Relaxed structures: Ag(111) on HfO2(−111) (baddeleyite structure)

The metal film is strained to fit the substrate, and the learned potential PET-MAD placed it. DFT then relaxed the substrate's upper half and the film's two nearest planes, with the rest of the film rigid.

The substrate's slab alone (24 Hf and 48 O atoms), relaxed in r2SCAN+rVV10:
72
Lattice="-3.4801 6.5133 0 -9.9241 -6.5133 0 0 0 28.9721" pbc="T T F"
O -8.221 -4.924 5.5
O -4.999 1.59 5.5
O -8.753 2.442 5.941
O -2.051 2.442 5.941
O -6.738 -0.733 6.031
O -3.516 5.781 6.031
Hf -9.978 -5.011 6.378
O -9.831 -2.896 6.381
Hf -6.756 1.502 6.378
O -6.609 3.618 6.381
Hf -11.821 -2.125 6.647
Hf -5.119 -2.125 6.647
O -10.458 -0.54 6.684
O -3.756 -0.539 6.684
Hf -8.52 -1.416 6.925
Hf -10.348 1.513 6.936
Hf -3.646 1.513 6.936
Hf -5.298 5.097 6.925
O -7.07 -2.853 7.435
O -3.848 3.661 7.435
O -8.352 0.548 7.64
O -1.65 0.548 7.64
O -8.807 -5.068 7.983
O -5.585 1.445 7.983
O -11.586 -2.422 8.615
O -4.884 -2.422 8.615
O -8.805 -1.725 8.985
O -5.583 4.788 8.985
O -10.072 1.727 9.221
O -3.37 1.727 9.221
Hf -6.836 -2.6 9.527
Hf -3.614 3.913 9.527
O -6.632 -0.571 9.63
O -3.41 5.942 9.63
Hf -8.576 0.315 9.787
Hf -1.874 0.315 9.787
Hf -8.566 -5.53 9.957
Hf -5.344 0.984 9.957
O -10.512 -4.62 10.105
O -7.29 1.894 10.105
Hf -10.323 -2.583 10.23
Hf -7.101 3.931 10.23
O -10.528 -0.429 10.524
O -3.826 -0.429 10.524
O -8.339 -3.482 10.762
O -5.117 3.032 10.762
O -5.562 -2.775 11.138
O -2.34 3.739 11.138
O -8.329 -0.135 11.766
O -1.627 -0.135 11.766
O -8.781 -5.76 12.1
O -5.559 0.753 12.1
O -10.073 -2.35 12.324
O -6.851 4.163 12.324
Hf -8.617 -3.79 12.814
Hf -10.265 -0.206 12.821
Hf -3.563 -0.206 12.821
Hf -5.395 2.723 12.814
Hf -5.32 -3.08 13.105
O -10.161 1.847 13.067
O -3.459 1.847 13.067
Hf -2.098 3.433 13.105
O -7.309 -2.311 13.366
Hf -7.156 -0.193 13.368
Hf -0.454 -0.193 13.368
O -4.087 4.203 13.366
O -10.399 -4.479 13.71
O -7.177 2.035 13.71
O -11.867 -1.132 13.813
O -5.165 -1.132 13.813
O -8.912 -0.28 14.253
O -2.21 -0.279 14.253

The strained film alone (48 Ag atoms), relaxed in r2SCAN+rVV10:
48
Lattice="-3.4801 6.5133 0 -9.9241 -6.5133 0 0 0 28.9721" pbc="T T F"
Ag -9.295 -5.035 16.506
Ag -6.814 -3.407 16.506
Ag -9.628 -2.321 16.506
Ag -4.333 -1.779 16.506
Ag -12.442 -1.236 16.506
Ag -7.147 -0.693 16.506
Ag -1.852 -0.15 16.506
Ag -9.961 0.393 16.506
Ag -4.666 0.935 16.506
Ag -7.48 2.021 16.506
Ag -2.185 2.564 16.506
Ag -4.999 3.649 16.506
Ag -8.449 -3.549 18.827
Ag -11.263 -2.464 18.827
Ag -5.968 -1.921 18.827
Ag -8.782 -0.835 18.827
Ag -3.487 -0.293 18.827
Ag -11.596 0.25 18.827
Ag -6.301 0.793 18.827
Ag -1.006 1.336 18.827
Ag -9.115 1.878 18.827
Ag -3.82 2.421 18.827
Ag -6.634 3.507 18.827
Ag -4.153 5.135 18.827
Ag -10.057 -3.693 21.142
Ag -7.576 -2.064 21.142
Ag -10.39 -0.979 21.142
Ag -5.095 -0.436 21.142
Ag -13.204 0.107 21.142
Ag -7.909 0.649 21.142
Ag -2.614 1.192 21.142
Ag -10.723 1.735 21.142
Ag -5.428 2.278 21.142
Ag -8.242 3.363 21.142
Ag -2.947 3.906 21.142
Ag -5.761 4.992 21.142
Ag -9.008 -4.959 23.495
Ag -6.527 -3.331 23.495
Ag -9.341 -2.245 23.495
Ag -4.046 -1.703 23.495
Ag -12.155 -1.16 23.495
Ag -6.86 -0.617 23.495
Ag -1.565 -0.074 23.495
Ag -9.674 0.469 23.495
Ag -4.379 1.011 23.495
Ag -7.193 2.097 23.495
Ag -1.898 2.64 23.495
Ag -4.712 3.725 23.495
